Relaxed structures from a DFT study of the Al-terminated θ-CuAl2(110) / about 10 Å of melt-quenched TiN / Al-terminated θ-CuAl2(110) junction

They can include metastable forms and reference structures, such as a clean host or a free molecule. Learned potentials proposed many of the starting structures, and made any amorphous part.

One of the parted halves (40 Al, 24 Cu, 37 N and 37 Ti atoms, net moment 1.5 μB), relaxed in r2SCAN with the first 28 atoms held:
138
Lattice="9.5987 0 0 -4.7994 8.4873 0 0 0 45" pbc="T T F"
Al 0.743 0.996 34.143
Al 5.543 0.996 34.143
Al -1.656 5.24 34.143
Al 3.143 5.24 34.143
Al 3.143 2.348 35.495
Al 7.942 2.348 35.495
Al 0.743 3.888 35.495
Al 5.543 3.888 35.495
Al 0.743 6.591 35.495
Al 5.543 6.591 35.495
Al -1.656 8.132 35.495
Al 3.143 8.132 35.495
Al 0.743 0.996 36.846
Al 5.543 0.996 36.846
Al -1.656 5.24 36.846
Al 3.143 5.24 36.846
Cu -0.457 3.118 37.616
Cu 1.943 3.118 37.616
Cu 4.343 3.118 37.616
Cu 6.743 3.118 37.616
Cu -2.856 7.362 37.616
Cu -0.457 7.362 37.616
Cu 1.943 7.362 37.616
Cu 4.343 7.362 37.616
Al 3.143 0.996 38.387
Al 7.942 0.996 38.387
Al 0.743 5.24 38.387
Al 5.543 5.24 38.387
Ti 6.706 3.519 17.959
N 3.216 7.638 18.081
N 1.362 2.272 18.179
N 8.134 2.185 18.283
Ti 4.56 6.271 18.261
Ti 6.797 0.719 18.424
N 5.159 2.437 18.357
Ti 0.039 0.666 18.457
N -3.57 7.38 18.468
Ti 0.009 3.556 18.613
Ti 3.192 1.868 18.786
Ti -1.739 6.154 18.915
N 3.456 0.072 19.204
N 0.345 5.902 19.238
N 6.53 4.734 19.407
Ti 2.139 6.612 19.683
N 3.713 5.421 19.79
Ti 4.848 3.752 19.929
N 6.65 0.206 20.232
Ti -3.037 7.939 20.237
N 0.273 0.713 20.416
Ti -0.117 7.878 20.428
N 3.144 2.832 20.548
N -0.256 3.348 20.475
Ti 8.22 1.674 20.586
N -1.479 6.593 20.97
Ti 1.377 2.532 21.297
Ti -0.013 5.105 21.309
Ti -2.896 5.241 21.4
Ti 3.044 4.783 21.692
N 1.658 6.376 21.71
N 5.309 3.702 21.838
N -3.791 6.965 22.008
Ti 1.857 8.289 22.249
N 4.751 0.236 22.314
Ti 4.059 2.074 22.324
Ti 0.307 0.314 22.442
N 8.065 1.178 22.5
N 2.197 1.089 22.6
N 1.29 4.028 22.59
N -1.552 4.476 22.721
Ti -1.799 7.722 22.7
Ti 6.505 3.427 23.481
N 3.457 5.405 23.554
Ti 1.583 5.865 23.695
Ti 5.175 6.3 23.76
Ti -0.185 3.596 23.889
N 4.795 2.3 24.166
N 1.833 7.85 24.431
N -4.5 8.156 24.445
Ti 4.91 0.346 24.458
Ti 8.165 0.72 24.485
Ti 1.834 1.116 24.674
N -1.49 7.699 24.7
N 7.826 2.66 24.903
Ti 3.729 3.982 24.852
N 5.797 4.661 24.866
N 0.126 5.143 25.027
Ti -1.888 5.732 25.029
N 1.936 2.939 25.339
Ti 5.869 2.549 25.929
Ti -4.327 7.879 26.425
Ti 1.276 4.353 26.469
Ti 1.868 8.177 26.535
N 8.406 0.426 26.552
N 4.854 0.906 26.587
N 3.267 4.784 26.619
N -2.769 6.406 26.714
Ti -1.453 7.955 26.723
N 1.849 0.725 26.785
Ti -1.314 2.398 26.805
Ti 5.391 5.017 26.943
Ti 3.156 2.279 27.006
N 6.959 3.781 27.209
Al -1.684 5.257 28.063
Al 3.094 5.267 28.447
Al 5.364 0.992 28.504
Al 0.894 1.094 28.508
Cu 6.736 3.095 29.087
Cu -0.51 7.283 29.14
Cu 4.33 7.332 29.051
Cu 1.88 7.359 29.099
Cu -0.408 3.135 29.151
Cu 4.348 3.144 29.242
Cu 1.953 3.185 29.204
Cu -2.895 7.303 29.209
Al 7.94 0.977 29.776
Al 0.683 5.24 29.876
Al 3.133 0.993 29.957
Al 5.521 5.235 29.973
Al -1.646 3.869 31.237
Al 3.123 6.653 31.23
Al 0.71 8.09 31.247
Al 5.565 2.349 31.266
Al 0.759 2.363 31.283
Al 3.154 3.917 31.309
Al -1.677 6.572 31.288
Al -4.085 8.122 31.256
Al 7.946 1.001 32.533
Al 3.144 0.992 32.619
Al 0.738 5.239 32.608
Al 5.555 5.24 32.639
Cu -0.451 3.114 33.38
Cu 1.947 3.117 33.385
Cu 4.35 3.114 33.4
Cu 6.753 3.107 33.363
Cu -2.866 7.365 33.384
Cu -0.454 7.362 33.379
Cu 1.94 7.369 33.371
Cu 4.328 7.37 33.374

One of the parted halves (48 Al, 32 Cu, 37 N and 37 Ti atoms), relaxed in r2SCAN with the first 28 atoms held:
154
Lattice="9.5987 0 0 -4.7994 8.4873 0 0 0 45" pbc="T T F"
Al 2.4 2.892 6.5
Al 7.199 2.892 6.5
Al 0 7.136 6.5
Al 4.799 7.136 6.5
Cu 1.2 0.77 7.27
Cu 3.6 0.77 7.27
Cu 5.999 0.77 7.27
Cu 8.399 0.77 7.27
Cu -1.2 5.014 7.27
Cu 1.2 5.014 7.27
Cu 3.6 5.014 7.27
Cu 5.999 5.014 7.27
Al 0 2.892 8.041
Al 4.799 2.892 8.041
Al -2.4 7.136 8.041
Al 2.4 7.136 8.041
Al 0 0 9.392
Al 4.799 0 9.392
Al 2.4 1.541 9.392
Al 7.199 1.541 9.392
Al -2.4 4.244 9.392
Al 2.4 4.244 9.392
Al 0 5.784 9.392
Al 4.799 5.784 9.392
Al 0 2.892 10.744
Al 4.799 2.892 10.744
Al -2.4 7.136 10.744
Al 2.4 7.136 10.744
Cu 1.199 0.778 11.503
Cu 3.601 0.773 11.501
Cu 6.01 0.781 11.498
Cu 8.396 0.789 11.511
Cu -1.199 5.005 11.523
Cu 1.193 5.018 11.512
Cu 3.59 5.01 11.508
Cu 5.996 5.007 11.494
Al 4.794 7.138 12.214
Al 2.394 2.894 12.308
Al 7.196 2.897 12.349
Al -0.001 7.149 12.296
Al 7.172 0.016 13.632
Al 0.041 1.557 13.608
Al 4.805 1.577 13.569
Al 4.771 4.297 13.635
Al -2.4 5.75 13.611
Al 2.381 5.758 13.645
Al -2.396 8.485 13.6
Al -0.012 4.306 13.676
Al 4.714 7.117 14.845
Al 2.391 2.949 14.994
Al 0.039 7.185 14.978
Al 7.077 2.982 15.128
Cu 3.612 0.845 15.636
Cu 8.369 0.872 15.639
Cu 1.178 0.747 15.737
Cu 5.948 0.87 15.737
Cu 5.938 5.1 15.693
Cu 1.161 5.086 15.814
Cu -1.213 5.036 15.868
Cu 3.59 4.979 15.873
Al -2.29 7.11 16.23
Al 2.359 7.156 16.328
Al -0.045 2.924 16.376
Al 4.744 2.849 16.879
N -2.934 8.304 17.468
Ti 4.97 7.304 17.796
Ti 2.107 3.797 17.871
N 3.014 7.835 17.905
Ti 6.827 4.689 18.106
N 0.444 2.562 18.185
Ti 8.369 1.247 18.421
Ti -0.054 5.865 18.445
N 3.401 2.465 18.475
N 5.958 3.06 18.554
Ti 1.713 1.166 18.866
N 5.472 5.767 18.904
N 0.137 7.639 19.193
Ti 4.91 1.326 19.274
N 1.539 5.027 19.392
Ti 4.439 4.14 19.475
N -1.335 4.688 19.455
N -4.74 8.417 19.494
Ti 2.025 7.685 19.553
Ti 0.198 3.484 19.978
N 7.078 1.143 20.055
Ti 7.002 3.173 20.542
Ti 5.376 6.857 20.628
N 1.417 1.888 20.74
N 4.72 2.386 20.959
Ti 8.974 0.932 21.055
N 4.103 5.29 21.067
Ti 2.171 5.411 21.31
Ti -0.25 7.313 21.251
N -2.427 7.308 21.444
Ti 2.917 0.849 21.592
N -0.771 2.892 21.636
N 1.884 7.398 21.569
Ti 6.024 0.903 21.891
Ti 4.481 3.755 22.278
N 4.529 7.846 22.257
Ti -1.964 5.632 22.397
Ti 1.107 2.685 22.529
N 6.544 4.038 22.468
N 0 5.818 22.618
N 2.423 4.042 22.652
N 4.403 0.146 22.791
Ti 2.912 7.572 23.273
N 1.93 1.145 23.411
Ti 8.006 2.796 23.442
N 7.221 1.007 23.482
Ti -3.593 7.849 23.477
Ti 1.223 5.073 23.988
N -2.392 6.351 24.23
Ti -0.55 7.157 24.192
Ti 3.699 1.504 24.26
N 4.758 3.155 24.265
N 0.239 3.271 24.307
Ti 6.205 4.516 24.501
N 3.015 5.964 24.645
Ti 6.154 1.478 25.276
Ti 1.061 1.7 25.316
N -4.286 8.164 25.361
N 7.333 3.224 25.524
Ti 3.671 4.255 25.546
N 4.428 0.158 25.594
N 0.313 5.895 25.561
N 2.745 2.456 25.888
Ti -0.548 4.06 26.015
Ti 3.821 7.071 26.056
N 5.244 5.358 26.216
Ti -3.009 6.823 26.16
N 2.372 8.395 26.207
Ti 0.712 7.387 26.668
N 0.044 2.393 26.931
Ti 3.84 1.365 27.093
Ti 7.863 1.543 27.175
N 5.653 2.093 27.223
Ti 6.294 3.975 27.242
Al 1.021 1.487 28.329
Al -1.402 5.705 28.299
Al 3.469 5.639 28.578
Cu -2.522 7.925 28.615
Cu -0.243 3.559 28.727
Cu 4.633 7.863 28.791
Cu 2.248 7.841 29.001
Al 5.831 1.551 29.123
Cu 2.247 3.551 29.108
Cu -0.21 7.851 29.073
Al 0.995 5.652 29.26
Cu 4.627 3.677 29.531
Al 5.91 5.887 29.493
Cu 7.132 3.606 29.634
Al 3.268 1.448 29.853
Al 8.372 1.372 29.918

One of the parted halves (32 Al and 16 Cu atoms), relaxed in r2SCAN with the first 28 atoms held:
48
Lattice="9.5987 0 0 -4.7994 8.4873 0 0 0 45" pbc="T T F"
Al 0.985 1.336 34.162
Al 5.784 1.336 34.162
Al -1.415 5.579 34.162
Al 3.385 5.579 34.162
Al -1.415 2.687 35.513
Al 3.385 2.687 35.513
Al 0.985 4.228 35.513
Al 5.784 4.228 35.513
Al -3.814 6.931 35.513
Al 0.985 6.931 35.513
Al -1.415 8.472 35.513
Al 3.385 8.472 35.513
Al 0.985 1.336 36.864
Al 5.784 1.336 36.864
Al -1.415 5.579 36.864
Al 3.385 5.579 36.864
Cu -0.215 3.458 37.635
Cu 2.185 3.458 37.635
Cu 4.584 3.458 37.635
Cu 6.984 3.458 37.635
Cu -2.615 7.701 37.635
Cu -0.215 7.701 37.635
Cu 2.185 7.701 37.635
Cu 4.584 7.701 37.635
Al 3.385 1.336 38.405
Al 8.184 1.336 38.405
Al 0.985 5.579 38.405
Al 5.784 5.579 38.405
Al 0.977 2.697 31.296
Al 5.776 2.698 31.296
Al -1.407 4.212 31.293
Al 3.393 4.212 31.293
Al -1.423 6.942 31.296
Al 3.378 6.942 31.296
Al -3.808 8.456 31.294
Al 0.991 8.457 31.294
Al 3.384 1.334 32.582
Al 8.184 1.335 32.581
Al 0.985 5.578 32.582
Al 5.785 5.579 32.586
Cu -0.214 3.457 33.425
Cu 2.185 3.456 33.417
Cu 4.585 3.457 33.426
Cu 6.984 3.456 33.417
Cu -2.614 7.7 33.425
Cu -0.215 7.701 33.419
Cu 2.185 7.7 33.424
Cu 4.584 7.702 33.419

One of the parted halves (40 Al and 24 Cu atoms), relaxed in r2SCAN with the first 28 atoms held:
64
Lattice="9.5987 0 0 -4.7994 8.4873 0 0 0 45" pbc="T T F"
Al 2.4 2.892 6.5
Al 7.199 2.892 6.5
Al 0 7.136 6.5
Al 4.799 7.136 6.5
Cu 1.2 0.77 7.27
Cu 3.6 0.77 7.27
Cu 5.999 0.77 7.27
Cu 8.399 0.77 7.27
Cu -1.2 5.014 7.27
Cu 1.2 5.014 7.27
Cu 3.6 5.014 7.27
Cu 5.999 5.014 7.27
Al 0 2.892 8.041
Al 4.799 2.892 8.041
Al -2.4 7.136 8.041
Al 2.4 7.136 8.041
Al 0 0 9.392
Al 4.799 0 9.392
Al 2.4 1.541 9.392
Al 7.199 1.541 9.392
Al -2.4 4.244 9.392
Al 2.4 4.244 9.392
Al 0 5.784 9.392
Al 4.799 5.784 9.392
Al 0 2.892 10.744
Al 4.799 2.892 10.744
Al -2.4 7.136 10.744
Al 2.4 7.136 10.744
Cu 1.199 0.77 11.491
Cu 3.599 0.77 11.498
Cu 5.998 0.77 11.491
Cu 8.398 0.771 11.498
Cu -1.201 5.014 11.491
Cu 1.198 5.015 11.497
Cu 3.599 5.014 11.49
Cu 5.999 5.015 11.498
Al 2.4 2.893 12.286
Al 7.198 2.892 12.287
Al -0.002 7.136 12.288
Al 4.801 7.137 12.287
Al 2.395 0.023 13.597
Al 7.195 0.022 13.594
Al 0 1.522 13.595
Al 4.797 1.521 13.595
Al -0.006 4.266 13.595
Al 4.796 4.264 13.594
Al -2.4 5.764 13.596
Al 2.398 5.767 13.592
Al 2.396 2.894 15.018
Al 7.196 2.894 15.019
Al -0.008 7.138 15.02
Al 4.8 7.139 15.019
Cu 1.197 0.772 15.704
Cu 3.595 0.773 15.708
Cu 5.995 0.772 15.703
Cu 8.395 0.773 15.704
Cu -1.205 5.016 15.706
Cu 1.195 5.018 15.702
Cu 3.596 5.016 15.699
Cu 5.996 5.017 15.704
Al -0.002 2.894 16.19
Al 4.797 2.895 16.187
Al -2.402 7.138 16.196
Al 2.397 7.138 16.182

One of the parted halves (40 Al, 24 Cu, 37 N and 37 Ti atoms), relaxed in r2SCAN with the first 28 atoms held:
138
Lattice="9.5987 0 0 -4.7994 8.4873 0 0 0 45" pbc="T T F"
Al 3.347 0.239 33.695
Al 8.146 0.239 33.695
Al 0.947 4.483 33.695
Al 5.747 4.483 33.695
Al 0.947 1.591 35.046
Al 5.747 1.591 35.046
Al -1.452 3.132 35.046
Al 3.347 3.132 35.046
Al -1.452 5.834 35.046
Al 3.347 5.834 35.046
Al -3.852 7.375 35.046
Al 0.947 7.375 35.046
Al 3.347 0.239 36.397
Al 8.146 0.239 36.397
Al 0.947 4.483 36.397
Al 5.747 4.483 36.397
Cu -0.253 2.361 37.168
Cu 2.147 2.361 37.168
Cu 4.547 2.361 37.168
Cu 6.946 2.361 37.168
Cu -2.652 6.605 37.168
Cu -0.253 6.605 37.168
Cu 2.147 6.605 37.168
Cu 4.547 6.605 37.168
Al 0.947 0.239 37.938
Al 5.747 0.239 37.938
Al -1.452 4.483 37.938
Al 3.347 4.483 37.938
N 1.884 3.96 17.367
N -0.634 2.134 17.471
N 5.277 3.517 17.835
Ti 7.253 3.034 17.954
Ti 1.698 5.691 18.247
Ti 3.406 3.255 18.35
N -0.121 7.014 18.271
N 2.738 7.39 18.29
Ti -1.557 8.228 18.369
Ti 8.578 0.534 18.474
Ti 0.57 3.193 18.508
N -2.937 6.887 18.717
Ti 5.419 5.252 18.897
N 4.309 1.217 19.139
N 7.055 1.469 19.111
Ti 1.126 8.305 19.155
N 3.359 4.957 19.297
Ti -1.229 5.622 19.298
N 7.014 4.193 19.507
N 1.809 2.315 19.781
N 0.585 4.85 19.786
Ti 5.667 2.609 19.925
N 9.338 0.118 20.254
Ti 3.426 6.733 20.289
Ti -3.365 7.539 20.551
Ti 2.206 4.067 20.807
Ti 3.35 1.326 20.917
N 5.176 5.924 21
N 1.764 7.857 20.972
Ti 7.634 0.992 21.119
N -1.52 6.065 21.293
Ti 0.555 6.296 21.279
Ti 0.576 1.713 21.425
Ti 6.675 4.743 21.41
N 6.897 2.711 21.689
N 3.825 3.207 21.798
N 2.469 5.732 21.882
N 1.928 0.498 22.066
N 4.838 0.752 22.203
N 0.724 3.323 22.676
Ti 4.134 5.276 22.742
N 8.694 0.946 22.895
Ti 5.241 2.477 22.888
Ti 2.236 7.442 22.982
Ti -1.331 2.97 23.25
N 0.392 6.479 23.282
Ti 2.521 2.655 23.369
N 6.347 4.534 23.409
Ti -1.522 5.957 23.416
Ti -3.936 8.278 23.626
N 4.12 6.98 23.834
Ti -0.277 8.385 23.856
N 3.133 4.37 24.256
Ti 1.001 4.838 24.252
N -2.067 7.56 24.443
N 4.073 1.846 24.591
N 1.47 8.333 24.786
Ti 8.217 0.428 24.914
N -0.929 4.641 24.953
N 7.57 2.286 25.215
Ti 6.647 4.16 25.265
N 0.556 0.836 25.38
Ti 2.528 0.897 25.534
Ti 3.854 5.964 25.501
Ti 5.714 1.656 25.771
Ti -0.173 2.678 25.978
Ti 3.284 3.474 26.043
N 1.851 5.331 26.149
N 5.815 5.974 26.141
Ti -1.796 6.41 26.196
Ti 1.512 7.207 26.496
N 3.439 7.665 26.565
N 5.219 3.339 26.674
Ti -4.152 7.836 26.904
Al 1.083 4.628 27.798
Al 5.659 4.815 27.789
Al 3.379 0.107 27.894
Al 8.072 0.167 28.232
Cu 2.102 2.321 28.29
Cu 4.53 2.331 28.442
Cu -0.273 2.355 28.546
Cu 6.938 2.327 28.626
Cu -0.244 6.553 28.64
Cu -2.658 6.657 28.89
Cu 2.113 6.58 29.08
Cu 4.513 6.557 29.089
Al -1.498 4.465 29.155
Al 5.657 0.25 29.335
Al 3.308 4.379 29.411
Al 0.955 0.314 29.522
Al 3.346 1.658 30.651
Al 0.962 3.019 30.703
Al 5.724 3.093 30.69
Al 8.155 1.699 30.775
Al 0.84 5.71 30.904
Al -1.404 7.418 30.854
Al 5.819 5.773 30.966
Al 3.344 7.49 31.003
Al -1.467 4.478 32.046
Al 5.724 0.238 32.07
Al 3.353 4.473 32.123
Al 0.955 0.241 32.192
Cu 4.549 2.35 32.868
Cu -0.252 2.385 32.919
Cu 2.151 2.358 32.902
Cu 6.941 2.363 32.89
Cu -0.26 6.606 32.948
Cu 2.135 6.586 32.948
Cu -2.639 6.612 32.981
Cu 4.549 6.592 32.984
